Relaxed structures: Fd-3m ScNi2(100) on P63/mmc InGaO3(10-12)

4 cells of ScNi2(100) on 2 of InGaO3(10-12), with [001] along [1-210]; the film is strained by −2.5% and −2.9% in the plane and +2.9% along its normal. The learned potential PET-MAD placed the film on the substrate, for up to three pairs of terminations. DFT then relaxed up to 6 Å on each side of the interface, with the rest of the substrate held and the rest of the film rigid, and the same atoms of each slab alone.

The interface (28 Ga, 28 In, 56 Ni, 84 O and 28 Sc atoms), relaxed in r2SCAN+rVV10:
224
Lattice="6.643 0 0 0 13.3323 0 0 0 43.2" pbc="T T F"
O 1.644 6.358 6.624
O 4.965 6.358 6.624
O 1.664 2.352 6.91
O 4.986 2.352 6.91
O 3.318 10.963 7.396
O 6.639 10.963 7.396
Ga 0.003 2.117 7.57
Ga 3.325 2.117 7.57
In 3.307 5.934 7.668
In 6.628 5.934 7.668
In 1.659 12.188 8.049
In 4.98 12.188 8.049
O -0.001 0.28 8.223
O 3.321 0.28 8.223
Ga 0 9.484 8.516
Ga 3.322 9.484 8.516
O 3.319 7.758 9.09
O 6.641 7.758 9.09
O 0.001 3.117 9.21
O 3.323 3.117 9.21
O 1.665 5.364 9.188
O 4.987 5.364 9.188
O 1.662 10.02 9.273
O 4.983 10.02 9.273
Ga 1.662 3.62 10.01
Ga 4.984 3.62 10.01
O 1.662 12.451 10.197
O 4.983 12.451 10.197
In 0.001 0.505 10.491
In 3.322 0.505 10.491
In 1.659 7.049 10.46
In 4.981 7.049 10.46
O 1.663 1.823 10.899
O 4.984 1.823 10.899
Ga 1.661 10.677 11.052
Ga 4.983 10.677 11.052
O 1.661 8.874 11.746
O 4.982 8.874 11.746
O 1.66 4.423 11.788
O 4.982 4.423 11.788
O 0 6.609 11.782
O 3.321 6.609 11.782
O 0.001 11.049 11.845
O 3.322 11.049 11.845
O 0 0.339 12.676
O 3.322 0.339 12.676
Ga 0 4.827 12.655
Ga 3.322 4.827 12.655
In 1.661 1.701 13.087
In 4.982 1.701 13.087
In 0 8.367 13.087
In 3.322 8.367 13.087
O 0 3.063 13.499
O 3.322 3.063 13.499
Ga 0 11.907 13.52
Ga 3.322 11.907 13.52
O 0 5.655 14.385
O 3.322 5.655 14.385
O 1.661 7.832 14.406
O 4.982 7.832 14.406
O 0 10.143 14.364
O 3.322 10.143 14.364
O 1.661 12.321 14.385
O 4.982 12.321 14.385
Ga 1.661 6.069 15.25
Ga 4.982 6.069 15.25
O 1.661 1.58 15.271
O 4.982 1.58 15.271
In 0 2.942 15.682
In 3.322 2.942 15.682
In 1.661 9.608 15.682
In 4.982 9.608 15.682
O 1.661 4.305 16.094
O 4.982 4.305 16.094
Ga 1.661 13.148 16.115
Ga 4.982 13.148 16.115
O 0 0.23 16.98
O 3.322 0.23 16.98
O 1.661 6.896 16.98
O 4.982 6.896 16.98
O 0 9.074 17.001
O 3.322 9.074 17.001
O 1.661 11.385 16.959
O 4.982 11.385 16.959
Ga 0 7.31 17.845
Ga 3.322 7.31 17.845
O 0 2.821 17.866
O 3.322 2.821 17.866
In 1.661 4.184 18.277
In 4.982 4.184 18.277
In 0 10.85 18.277
In 3.322 10.85 18.277
Ga 0 1.057 18.71
Ga 3.322 1.057 18.71
O 0 5.546 18.689
O 3.322 5.546 18.689
O 4.989 1.425 19.498
O 1.659 1.477 19.516
O 1.695 10.254 19.463
O 6.563 8.144 19.564
O 3.311 12.62 19.599
O 3.244 8.014 19.712
O 4.955 10.32 19.726
O 0.033 12.569 19.675
O 4.893 4.142 20.486
O 1.694 4.159 20.522
Ga 1.524 8.584 20.496
Ga 4.955 8.582 20.519
In 3.226 5.762 20.801
In 6.559 5.439 20.943
In 1.699 11.904 20.913
In 4.975 12.134 20.895
Ga 4.996 2.316 21.117
Ga 1.687 2.307 21.173
O 4.983 6.886 21.412
O 1.429 6.878 21.495
O 1.218 9.881 21.848
O 0.007 2.627 21.888
O 3.364 2.478 22.025
O 1.638 0.421 22.088
O 5.08 0.559 22.078
O 3.372 11.608 22.274
O 5.015 9.32 22.454
O 3.271 5.553 22.984
Ga 6.639 9.947 23.148
O 6.403 5.016 23.238
O 6.212 11.745 23.235
In 3.399 0.203 23.289
Ga 3.387 3.796 23.349
In 0.067 0.491 23.571
In 4.667 7.381 23.562
O 2.742 8.438 23.581
Ga 3.515 10.258 23.627
Ga 6.595 3.175 23.691
In 1.389 6.382 23.773
O 1.812 3.219 23.991
O 4.788 3.329 24.415
O 4.826 0.051 24.966
O 0.211 9.752 25.036
O 2.412 0.406 25.125
Sc 5.487 5.192 25.275
Sc 5.617 11.603 25.257
Sc 1.988 8.697 25.398
Sc 1.803 2.189 25.676
Ni 6.019 7.599 25.794
Ni 3.005 10.946 26.055
Ni 6.195 1.175 26.157
Ni 1.221 6.152 26.32
Ni 1.258 12.696 26.332
Ni 4.525 2.896 26.375
Ni 2.798 4.583 26.507
Ni 4.538 9.225 26.457
Sc 3.779 0.213 26.736
Sc 3.719 6.919 27.217
Sc 0.378 10.227 27.253
Sc 0.228 3.692 27.51
Ni 6.13 6.194 27.987
Ni 1.11 7.833 27.996
Ni 2.799 9.516 28.039
Ni 4.495 11.118 27.956
Ni 6.185 12.752 27.969
Ni 1.089 1.155 28.079
Ni 2.834 2.774 28.069
Ni 4.464 4.463 28.128
Sc 2.063 12.041 28.804
Sc 5.207 1.829 28.87
Sc 2.017 5.351 28.986
Sc 5.279 8.647 28.951
Ni 4.479 12.797 29.746
Ni 2.774 1.127 29.794
Ni 1.155 2.818 29.826
Ni 6.135 4.526 29.84
Ni 4.488 6.179 29.805
Ni 2.785 7.831 29.771
Ni 1.144 9.493 29.795
Ni 6.128 11.146 29.774
Sc 0.326 0.294 30.656
Sc 3.669 3.627 30.685
Sc 0.313 7.004 30.688
Sc 3.617 10.344 30.672
Ni 4.469 1.156 31.547
Ni 6.129 2.823 31.547
Ni 1.147 4.489 31.547
Ni 2.808 6.156 31.547
Ni 4.469 7.822 31.547
Ni 6.129 9.489 31.547
Ni 1.147 11.155 31.547
Ni 2.808 12.822 31.547
Sc 1.978 1.989 32.432
Sc 5.3 5.322 32.432
Sc 1.978 8.655 32.432
Sc 5.3 11.988 32.432
Ni 6.126 1.161 33.282
Ni 4.476 2.817 33.284
Ni 2.805 4.494 33.282
Ni 1.154 6.151 33.284
Ni 6.126 7.827 33.282
Ni 4.476 9.484 33.284
Ni 2.805 11.16 33.282
Ni 1.154 12.817 33.284
Sc 3.638 0.321 34.207
Sc 0.316 3.654 34.207
Sc 3.638 6.987 34.207
Sc 0.316 10.32 34.207
Ni 1.144 1.151 34.981
Ni 2.81 2.824 34.978
Ni 4.466 4.484 34.981
Ni 6.131 6.157 34.978
Ni 1.144 7.817 34.981
Ni 2.81 9.49 34.978
Ni 4.466 11.15 34.981
Ni 6.131 12.823 34.978
Sc 5.299 1.985 36.073
Sc 1.978 5.318 36.073
Sc 5.299 8.651 36.073
Sc 1.978 11.984 36.073
Ni 2.829 1.14 36.616
Ni 1.131 2.838 36.619
Ni 6.15 4.473 36.616
Ni 4.453 6.171 36.619
Ni 2.829 7.806 36.616
Ni 1.131 9.505 36.619
Ni 6.15 11.139 36.616
Ni 4.453 12.838 36.619

The strained slab of Fd-3m ScNi2(100) alone (56 Ni and 28 Sc atoms), relaxed in r2SCAN+rVV10:
84
Lattice="6.643 0 0 0 13.3323 0 0 0 25.6" pbc="T T F"
Sc 1.958 1.99 7.221
Sc 5.279 5.323 7.221
Sc 1.958 8.656 7.221
Sc 5.279 11.989 7.221
Ni 6.075 1.187 8.063
Ni 4.486 2.796 8.063
Ni 2.754 4.52 8.063
Ni 1.165 6.129 8.063
Ni 6.075 7.853 8.063
Ni 4.486 9.462 8.063
Ni 2.754 11.186 8.063
Ni 1.165 12.795 8.063
Sc 3.62 0.325 9.019
Sc 0.298 3.658 9.018
Sc 3.62 6.991 9.018
Sc 0.298 10.324 9.018
Ni 1.128 1.161 9.747
Ni 2.789 2.821 9.746
Ni 4.449 4.494 9.747
Ni 6.111 6.154 9.746
Ni 1.128 7.827 9.747
Ni 2.789 9.488 9.746
Ni 4.449 11.16 9.747
Ni 6.111 12.821 9.746
Sc 5.28 1.992 10.696
Sc 1.958 5.325 10.696
Sc 5.28 8.658 10.696
Sc 1.958 11.991 10.696
Ni 2.783 1.163 11.54
Ni 1.134 2.82 11.54
Ni 6.105 4.497 11.54
Ni 4.455 6.153 11.54
Ni 2.783 7.83 11.54
Ni 1.134 9.486 11.54
Ni 6.105 11.163 11.54
Ni 4.455 12.819 11.54
Sc 0.297 0.325 12.421
Sc 3.619 3.659 12.421
Sc 0.297 6.992 12.421
Sc 3.619 10.325 12.421
Ni 4.449 1.159 13.289
Ni 6.11 2.825 13.289
Ni 1.128 4.492 13.289
Ni 2.789 6.159 13.289
Ni 4.449 7.825 13.289
Ni 6.11 9.492 13.289
Ni 1.128 11.158 13.289
Ni 2.789 12.825 13.289
Sc 1.959 1.991 14.175
Sc 5.28 5.324 14.175
Sc 1.959 8.657 14.175
Sc 5.28 11.991 14.175
Ni 6.107 1.164 15.025
Ni 4.457 2.82 15.026
Ni 2.785 4.497 15.025
Ni 1.135 6.153 15.026
Ni 6.107 7.83 15.025
Ni 4.457 9.486 15.026
Ni 2.785 11.163 15.025
Ni 1.135 12.819 15.026
Sc 3.618 0.324 15.95
Sc 0.297 3.657 15.95
Sc 3.618 6.99 15.95
Sc 0.297 10.323 15.95
Ni 1.125 1.153 16.724
Ni 2.79 2.827 16.721
Ni 4.446 4.487 16.724
Ni 6.112 6.16 16.721
Ni 1.125 7.82 16.724
Ni 2.79 9.493 16.721
Ni 4.446 11.153 16.724
Ni 6.112 12.826 16.721
Sc 5.28 1.987 17.816
Sc 1.958 5.32 17.816
Sc 5.28 8.653 17.816
Sc 1.958 11.987 17.816
Ni 2.809 1.143 18.358
Ni 1.112 2.841 18.361
Ni 6.131 4.476 18.358
Ni 4.434 6.174 18.361
Ni 2.809 7.809 18.358
Ni 1.112 9.507 18.361
Ni 6.131 11.142 18.358
Ni 4.434 12.84 18.361

The interface (28 Ga, 28 In, 56 Ni, 84 O and 28 Sc atoms), relaxed in r2SCAN+rVV10:
224
Lattice="6.643 0 0 0 13.3323 0 0 0 44.8" pbc="T T F"
O 1.644 6.358 7.036
O 4.965 6.358 7.036
O 1.664 2.352 7.321
O 4.986 2.352 7.321
O 3.318 10.963 7.807
O 6.639 10.963 7.807
Ga 0.003 2.117 7.982
Ga 3.325 2.117 7.982
In 3.307 5.934 8.079
In 6.628 5.934 8.079
In 1.659 12.188 8.46
In 4.98 12.188 8.46
O -0.001 0.28 8.634
O 3.321 0.28 8.634
Ga 0 9.484 8.928
Ga 3.322 9.484 8.928
O 3.319 7.758 9.502
O 6.641 7.758 9.502
O 0.001 3.117 9.622
O 3.323 3.117 9.622
O 1.665 5.364 9.6
O 4.987 5.364 9.6
O 1.662 10.02 9.685
O 4.983 10.02 9.685
Ga 1.662 3.62 10.422
Ga 4.984 3.62 10.422
O 1.662 12.451 10.609
O 4.983 12.451 10.609
In 0.001 0.505 10.902
In 3.322 0.505 10.902
In 1.659 7.049 10.872
In 4.981 7.049 10.872
O 1.663 1.823 11.311
O 4.984 1.823 11.311
Ga 1.661 10.677 11.464
Ga 4.983 10.677 11.464
O 1.66 4.423 12.199
O 4.982 4.423 12.199
O 0 6.609 12.194
O 3.321 6.609 12.194
O 1.661 8.874 12.158
O 4.982 8.874 12.158
O 0.001 11.049 12.257
O 3.322 11.049 12.257
O 0 0.339 13.088
O 3.322 0.339 13.088
Ga 0 4.827 13.067
Ga 3.322 4.827 13.067
In 1.661 1.701 13.499
In 4.982 1.701 13.499
In 0 8.367 13.499
In 3.322 8.367 13.499
O 0 3.063 13.91
O 3.322 3.063 13.91
Ga 0 11.907 13.932
Ga 3.322 11.907 13.932
O 0 5.655 14.797
O 3.322 5.655 14.797
O 1.661 7.832 14.818
O 4.982 7.832 14.818
O 0 10.143 14.775
O 3.322 10.143 14.775
O 1.661 12.321 14.797
O 4.982 12.321 14.797
O 1.661 1.58 15.683
O 4.982 1.58 15.683
Ga 1.661 6.069 15.662
Ga 4.982 6.069 15.662
In 0 2.942 16.094
In 3.322 2.942 16.094
In 1.661 9.608 16.094
In 4.982 9.608 16.094
O 1.661 4.305 16.505
O 4.982 4.305 16.505
Ga 1.661 13.148 16.527
Ga 4.982 13.148 16.527
O 0 0.23 17.392
O 3.322 0.23 17.392
O 1.661 6.896 17.392
O 4.982 6.896 17.392
O 0 9.074 17.413
O 3.322 9.074 17.413
O 1.661 11.385 17.37
O 4.982 11.385 17.37
O 0 2.821 18.278
O 3.322 2.821 18.278
Ga 0 7.31 18.257
Ga 3.322 7.31 18.257
In 1.661 4.184 18.689
In 4.982 4.184 18.689
In 0 10.85 18.689
In 3.322 10.85 18.689
Ga 0 1.057 19.122
Ga 3.322 1.057 19.122
O 0 5.546 19.1
O 3.322 5.546 19.1
O 0.026 8.199 19.943
O 3.269 8.182 19.949
O 3.313 12.647 19.942
O 6.62 12.641 19.93
O 4.987 1.439 20.035
O 1.653 1.462 20.005
O 4.973 10.339 19.984
O 1.667 10.36 20.073
Ga 4.968 8.546 20.802
Ga 1.639 8.563 20.84
O 4.988 4.038 20.908
O 1.671 4.1 20.922
In 4.96 12.136 21.234
In 1.625 12.187 21.212
In 3.364 5.537 21.27
In 6.611 5.513 21.301
O 4.993 6.819 21.501
Ga 1.618 2.338 21.694
Ga 5.033 2.308 21.738
O 1.665 6.822 21.723
O 4.885 9.403 22.494
O 6.586 11.518 22.487
O 1.557 0.533 22.55
O 5.073 0.512 22.632
O 3.301 2.506 22.595
O 3.258 11.721 22.573
O 0.028 2.727 22.677
O 1.62 9.246 22.704
Ga 3.288 9.98 23.192
O 3.494 5.354 23.415
O 6.585 5.512 23.5
Ga 6.581 9.904 23.504
In 3.31 0.264 23.849
In 1.65 6.892 23.901
In 0.067 13.205 23.903
Ga 3.327 3.668 24.062
Ga 0.046 3.78 24.235
O 6.101 8.55 24.699
In 4.902 6.451 24.83
O 4.896 3.072 24.853
O 0.564 11.237 24.931
O 1.771 3.714 25.023
O 3.458 10.145 24.989
O 0.014 0.945 25.665
Ni 2.421 0.827 26.124
Ni 2.586 7.561 26.133
Sc 4.811 9.099 26.126
Sc 2.242 11.259 26.125
Ni 5.553 4.324 26.243
Sc 4.934 1.665 26.395
Ni 5.998 11.277 26.361
Sc 1.563 5.078 26.599
Ni 0.657 0.962 27.654
Ni 5.79 6.017 27.706
Ni 0.832 7.684 27.747
Ni 2.382 2.614 27.805
Ni 3.971 4.397 27.87
Ni 2.466 9.312 27.857
Ni 4.169 11.017 27.922
Ni 5.587 12.748 28.02
Sc 3.145 0.113 28.511
Sc 3.388 6.907 28.453
Sc 0.033 10.233 28.541
Sc 6.493 3.476 28.59
Ni 5.738 7.748 29.443
Ni 5.699 1.129 29.52
Ni 4.003 2.734 29.53
Ni 2.297 4.372 29.46
Ni 0.713 6.056 29.469
Ni 2.387 11.051 29.509
Ni 4.069 9.382 29.574
Ni 0.724 12.785 29.558
Sc 1.564 1.873 30.336
Sc 4.87 5.241 30.35
Sc 1.596 8.491 30.338
Sc 4.888 11.888 30.391
Ni 0.715 4.406 31.245
Ni 2.386 6.041 31.229
Ni 4.077 7.705 31.248
Ni 0.734 11.054 31.245
Ni 4.051 1.068 31.256
Ni 5.689 2.745 31.268
Ni 5.742 9.373 31.252
Ni 2.397 12.716 31.264
Sc 6.541 0.226 32.129
Sc 3.22 3.559 32.129
Sc 6.541 6.892 32.129
Sc 3.22 10.225 32.129
Ni 2.385 1.062 32.995
Ni 0.73 2.724 32.992
Ni 5.707 4.396 32.995
Ni 4.052 6.057 32.992
Ni 2.385 7.728 32.995
Ni 0.73 9.39 32.992
Ni 5.707 11.062 32.995
Ni 4.052 12.723 32.992
Sc 4.869 1.882 33.86
Sc 1.548 5.215 33.86
Sc 4.869 8.548 33.86
Sc 1.548 11.881 33.86
Ni 0.732 1.065 34.758
Ni 2.396 2.732 34.753
Ni 4.053 4.398 34.758
Ni 5.717 6.065 34.753
Ni 0.732 7.731 34.758
Ni 2.396 9.398 34.753
Ni 4.053 11.064 34.758
Ni 5.717 12.731 34.753
Sc 3.181 0.193 35.582
Sc 6.503 3.526 35.582
Sc 3.181 6.859 35.582
Sc 6.503 10.192 35.582
Ni 5.688 1.071 36.464
Ni 4.059 2.712 36.468
Ni 2.367 4.404 36.464
Ni 0.737 6.045 36.468
Ni 5.688 7.737 36.464
Ni 4.059 9.378 36.468
Ni 2.367 11.07 36.464
Ni 0.737 12.711 36.468
Sc 1.474 1.816 37.412
Sc 4.795 5.149 37.412
Sc 1.474 8.482 37.412
Sc 4.795 11.816 37.412
Ni 3.802 0.817 37.855
Ni 0.48 4.15 37.855
Ni 3.802 7.483 37.855
Ni 0.48 10.816 37.855

The strained slab of Fd-3m ScNi2(100) alone (56 Ni and 28 Sc atoms), relaxed in r2SCAN+rVV10:
84
Lattice="6.643 0 0 0 13.3323 0 0 0 25.6" pbc="T T F"
Ni 2.59 0.913 7.056
Ni 5.915 4.242 7.058
Ni 2.594 7.577 7.058
Ni 5.915 10.911 7.057
Sc 4.959 1.866 7.476
Sc 1.638 5.201 7.477
Sc 4.96 8.534 7.476
Sc 1.639 11.867 7.475
Ni 0.724 1.148 8.444
Ni 2.347 2.784 8.442
Ni 4.046 4.48 8.445
Ni 5.669 6.116 8.442
Ni 0.725 7.814 8.444
Ni 2.348 9.45 8.442
Ni 4.046 11.147 8.444
Ni 5.669 12.783 8.442
Sc 3.228 0.268 9.34
Sc 6.549 3.6 9.342
Sc 3.229 6.934 9.341
Sc 6.55 10.267 9.341
Ni 4.021 2.801 10.144
Ni 0.7 6.134 10.144
Ni 4.022 9.468 10.144
Ni 0.7 12.801 10.144
Ni 5.69 1.131 10.153
Ni 2.369 4.465 10.153
Ni 5.69 7.798 10.152
Ni 2.369 11.131 10.152
Sc 1.549 1.951 11.083
Sc 4.87 5.285 11.083
Sc 1.548 8.617 11.083
Sc 4.87 11.951 11.082
Ni 4.028 1.137 11.921
Ni 5.679 2.796 11.925
Ni 0.706 4.47 11.921
Ni 2.358 6.129 11.925
Ni 4.028 7.803 11.92
Ni 5.679 9.462 11.924
Ni 0.706 11.136 11.92
Ni 2.358 12.795 11.924
Sc 6.513 0.302 12.803
Sc 3.192 3.635 12.803
Sc 6.513 6.968 12.803
Sc 3.192 10.301 12.803
Ni 2.357 1.138 13.67
Ni 0.702 2.8 13.666
Ni 5.679 4.471 13.67
Ni 4.024 6.133 13.666
Ni 2.357 7.804 13.67
Ni 0.702 9.466 13.666
Ni 5.679 11.137 13.67
Ni 4.024 12.799 13.666
Sc 4.841 1.958 14.534
Sc 1.52 5.291 14.534
Sc 4.841 8.624 14.534
Sc 1.52 11.957 14.534
Ni 0.704 1.141 15.432
Ni 2.367 2.808 15.427
Ni 4.025 4.474 15.432
Ni 5.689 6.141 15.427
Ni 0.704 7.807 15.432
Ni 2.367 9.474 15.427
Ni 4.025 11.14 15.432
Ni 5.689 12.807 15.427
Sc 3.153 0.269 16.256
Sc 6.474 3.602 16.256
Sc 3.153 6.935 16.256
Sc 6.474 10.268 16.256
Ni 5.66 1.147 17.138
Ni 4.031 2.788 17.142
Ni 2.338 4.48 17.138
Ni 0.709 6.121 17.142
Ni 5.66 7.813 17.138
Ni 4.031 9.454 17.142
Ni 2.338 11.146 17.138
Ni 0.709 12.787 17.142
Sc 1.446 1.892 18.086
Sc 4.767 5.225 18.086
Sc 1.446 8.558 18.086
Sc 4.767 11.891 18.086
Ni 3.774 0.892 18.529
Ni 0.452 4.226 18.529
Ni 3.774 7.559 18.529
Ni 0.452 10.892 18.529

The interface (28 Ga, 28 In, 56 Ni, 84 O and 28 Sc atoms), relaxed in r2SCAN+rVV10:
224
Lattice="6.643 0 0 0 13.3323 0 0 0 44.8" pbc="T T F"
O 1.644 6.358 7.17
O 4.965 6.358 7.17
O 1.664 2.352 7.455
O 4.986 2.352 7.455
O 3.318 10.963 7.942
O 6.639 10.963 7.942
Ga 0.003 2.117 8.116
Ga 3.325 2.117 8.116
In 3.307 5.934 8.213
In 6.628 5.934 8.213
In 1.659 12.188 8.594
In 4.98 12.188 8.594
O -0.001 0.28 8.768
O 3.321 0.28 8.768
Ga 0 9.484 9.062
Ga 3.322 9.484 9.062
O 3.319 7.758 9.636
O 6.641 7.758 9.636
O 1.665 5.364 9.734
O 4.987 5.364 9.734
O 0.001 3.117 9.756
O 3.323 3.117 9.756
O 1.662 10.02 9.819
O 4.983 10.02 9.819
Ga 1.662 3.62 10.556
Ga 4.984 3.62 10.556
O 1.662 12.451 10.743
O 4.983 12.451 10.743
In 0.001 0.505 11.036
In 3.322 0.505 11.036
In 1.659 7.049 11.006
In 4.981 7.049 11.006
O 1.663 1.823 11.445
O 4.984 1.823 11.445
Ga 1.661 10.677 11.598
Ga 4.983 10.677 11.598
O 1.66 4.423 12.333
O 4.982 4.423 12.333
O 0 6.609 12.328
O 3.321 6.609 12.328
O 1.661 8.874 12.292
O 4.982 8.874 12.292
O 0.001 11.049 12.391
O 3.322 11.049 12.391
O 0 0.339 13.222
O 3.322 0.339 13.222
Ga 0 4.827 13.201
Ga 3.322 4.827 13.201
In 1.661 1.701 13.633
In 4.982 1.701 13.633
In 0 8.367 13.633
In 3.322 8.367 13.633
O 0 3.063 14.044
O 3.322 3.063 14.044
Ga 0 11.907 14.066
Ga 3.322 11.907 14.066
O 0 5.655 14.931
O 3.322 5.655 14.931
O 0 10.143 14.909
O 3.322 10.143 14.909
O 1.661 12.321 14.931
O 4.982 12.321 14.931
O 1.661 7.832 14.952
O 4.982 7.832 14.952
O 1.661 1.58 15.817
O 4.982 1.58 15.817
Ga 1.661 6.069 15.796
Ga 4.982 6.069 15.796
In 0 2.942 16.228
In 3.322 2.942 16.228
In 1.661 9.608 16.228
In 4.982 9.608 16.228
O 1.661 4.305 16.639
O 4.982 4.305 16.639
Ga 1.661 13.148 16.661
Ga 4.982 13.148 16.661
O 0 0.23 17.526
O 3.322 0.23 17.526
O 1.661 6.896 17.526
O 4.982 6.896 17.526
O 0 9.074 17.547
O 3.322 9.074 17.547
O 1.661 11.385 17.504
O 4.982 11.385 17.504
O 0 2.821 18.412
O 3.322 2.821 18.412
Ga 0 7.31 18.391
Ga 3.322 7.31 18.391
In 1.661 4.184 18.823
In 4.982 4.184 18.823
In 0 10.85 18.823
In 3.322 10.85 18.823
O 0 5.546 19.234
O 3.322 5.546 19.234
Ga 0 1.057 19.256
Ga 3.322 1.057 19.256
O 1.667 1.494 20.085
O 4.978 1.472 20.104
O 3.304 8.136 20.132
O 1.651 10.309 20.149
O 0.006 12.631 20.093
O 3.32 12.621 20.076
O 6.619 8.078 20.174
O 4.989 10.314 20.206
O 1.648 4.078 21.037
O 4.995 4.098 21.026
Ga 1.657 8.561 21.036
Ga 4.937 8.561 21.043
In 6.634 5.587 21.344
In 3.297 5.462 21.439
In 1.689 12.083 21.399
In 4.962 12.146 21.379
Ga 1.722 2.308 21.807
Ga 4.959 2.339 21.793
O 1.678 6.834 21.93
O 4.916 6.818 21.908
O 1.785 0.538 22.581
O 4.911 0.574 22.63
O 0.003 2.482 22.728
O 1.587 9.394 22.749
O 6.63 11.721 22.723
O 3.357 2.723 22.756
O 3.338 11.566 22.767
O 4.951 9.262 22.883
O 0.008 5.292 23.415
Ga 6.599 9.997 23.384
O 3.27 5.36 23.66
In 0.035 0.312 23.822
Ga 3.265 10.002 23.941
In 3.407 0.008 24.042
In 4.874 6.859 24.109
Ga 0.067 3.667 24.181
In 1.549 6.619 24.18
Ga 3.374 3.622 24.409
O 2.917 8.23 24.804
O 1.557 3.057 25.02
O 5.166 12.718 25.136
O 1.68 0.228 25.215
O 5.181 3.727 25.158
O 0.108 10.034 25.189
Ni 5.903 7.332 26.318
Ni 4.13 8.848 26.348
Sc 1.397 8.862 26.252
Ni 2.882 10.895 26.324
Ni 4.304 2.413 26.446
Sc 5.518 11.13 26.387
Ni 5.806 0.617 26.485
Ni 2.505 4.141 26.55
Sc 1.673 1.703 26.647
Ni 1.026 5.914 26.608
Ni 1.142 12.402 26.578
Sc 5.157 4.899 26.915
Ni 6.007 2.332 28.147
Ni 5.932 9.039 28.105
Ni 4.174 0.807 28.165
Ni 0.888 4.161 28.227
Ni 2.715 5.675 28.236
Ni 4.367 7.319 28.163
Ni 1.017 10.719 28.176
Ni 2.701 12.333 28.258
Sc 3.481 9.852 28.72
Sc 0.099 13.177 28.82
Sc 3.434 3.199 28.867
Sc 0.262 6.709 28.876
Ni 5.948 10.711 29.838
Ni 2.605 0.713 29.9
Ni 0.985 2.401 29.871
Ni 5.907 4.024 29.875
Ni 4.349 5.73 29.906
Ni 2.689 7.397 29.893
Ni 0.993 9.055 29.862
Ni 4.337 12.424 29.892
Sc 5.135 1.552 30.688
Sc 1.806 4.899 30.709
Sc 5.121 8.244 30.695
Sc 1.84 11.534 30.687
Ni 0.976 0.73 31.619
Ni 2.638 2.397 31.615
Ni 4.301 4.059 31.627
Ni 5.984 5.718 31.617
Ni 0.984 7.395 31.613
Ni 2.647 9.074 31.606
Ni 4.315 10.726 31.603
Ni 5.992 12.38 31.607
Sc 0.155 3.225 32.469
Sc 3.476 6.559 32.469
Sc 0.155 9.892 32.469
Sc 3.476 13.225 32.469
Ni 5.965 0.73 33.36
Ni 4.312 2.39 33.361
Ni 2.643 4.063 33.36
Ni 0.991 5.723 33.361
Ni 5.965 7.396 33.36
Ni 4.312 9.056 33.361
Ni 2.643 10.729 33.36
Ni 0.991 12.389 33.361
Sc 1.815 1.558 34.187
Sc 5.137 4.891 34.187
Sc 1.815 8.224 34.187
Sc 5.137 11.557 34.187
Ni 4.303 0.726 35.136
Ni 5.966 2.386 35.143
Ni 0.982 4.059 35.136
Ni 2.644 5.719 35.143
Ni 4.303 7.392 35.136
Ni 5.966 9.052 35.143
Ni 0.982 10.725 35.136
Ni 2.644 12.385 35.143
Sc 3.479 3.222 35.877
Sc 0.157 6.555 35.877
Sc 3.479 9.888 35.877
Sc 0.157 13.221 35.877
Ni 2.617 0.751 36.824
Ni 1.02 2.369 36.822
Ni 5.938 4.084 36.824
Ni 4.341 5.702 36.822
Ni 2.617 7.417 36.824
Ni 1.02 9.035 36.822
Ni 5.938 10.75 36.824
Ni 4.341 12.368 36.822
Sc 5.138 1.552 37.666
Sc 1.817 4.885 37.666
Sc 5.138 8.218 37.666
Sc 1.817 11.551 37.666

The strained slab of Fd-3m ScNi2(100) alone (56 Ni and 28 Sc atoms), relaxed in r2SCAN+rVV10:
84
Lattice="6.643 0 0 0 13.3323 0 0 0 25.6" pbc="T T F"
Ni 5.971 0.742 7.211
Ni 4.287 2.427 7.21
Ni 2.649 4.074 7.211
Ni 0.966 5.76 7.21
Ni 5.971 7.408 7.211
Ni 4.287 9.093 7.21
Ni 2.649 10.741 7.211
Ni 0.966 12.426 7.21
Sc 1.807 1.584 7.72
Sc 5.129 4.917 7.72
Sc 1.807 8.25 7.72
Sc 5.129 11.583 7.72
Ni 4.301 0.753 8.846
Ni 5.956 2.416 8.847
Ni 0.979 4.086 8.846
Ni 2.634 5.749 8.847
Ni 4.301 7.419 8.846
Ni 5.956 9.082 8.847
Ni 0.979 10.752 8.846
Ni 2.634 12.415 8.847
Sc 3.468 3.251 9.622
Sc 0.146 6.584 9.622
Sc 3.468 9.917 9.622
Sc 0.146 13.25 9.622
Ni 0.972 2.422 10.55
Ni 4.294 5.755 10.55
Ni 0.972 9.088 10.55
Ni 4.294 12.421 10.55
Ni 2.642 0.747 10.55
Ni 5.963 4.08 10.55
Ni 2.642 7.413 10.55
Ni 5.963 10.746 10.55
Sc 5.128 1.584 11.44
Sc 1.807 4.918 11.44
Sc 5.128 8.251 11.44
Sc 1.807 11.584 11.44
Ni 0.978 0.752 12.297
Ni 2.636 2.417 12.298
Ni 4.299 4.085 12.297
Ni 5.958 5.75 12.298
Ni 0.978 7.418 12.297
Ni 2.636 9.083 12.298
Ni 4.299 10.752 12.297
Ni 5.958 12.416 12.298
Sc 0.145 3.251 13.166
Sc 3.467 6.584 13.166
Sc 0.145 9.917 13.166
Sc 3.467 13.25 13.166
Ni 5.955 0.756 14.056
Ni 4.303 2.416 14.058
Ni 2.633 4.089 14.056
Ni 0.981 5.749 14.058
Ni 5.955 7.422 14.056
Ni 4.303 9.082 14.058
Ni 2.633 10.755 14.056
Ni 0.981 12.415 14.058
Sc 1.806 1.584 14.883
Sc 5.127 4.917 14.883
Sc 1.806 8.25 14.883
Sc 5.127 11.583 14.883
Ni 4.294 0.752 15.833
Ni 5.956 2.412 15.84
Ni 0.972 4.085 15.833
Ni 2.635 5.745 15.84
Ni 4.294 7.418 15.833
Ni 5.956 9.078 15.84
Ni 0.972 10.751 15.833
Ni 2.635 12.411 15.84
Sc 3.469 3.248 16.574
Sc 0.148 6.581 16.574
Sc 3.469 9.914 16.574
Sc 0.148 13.247 16.574
Ni 2.607 0.776 17.521
Ni 1.01 2.395 17.518
Ni 5.929 4.109 17.521
Ni 4.332 5.728 17.518
Ni 2.607 7.442 17.521
Ni 1.01 9.061 17.518
Ni 5.929 10.775 17.521
Ni 4.332 12.394 17.518
Sc 5.129 1.577 18.363
Sc 1.807 4.91 18.363
Sc 5.129 8.243 18.363
Sc 1.807 11.576 18.363
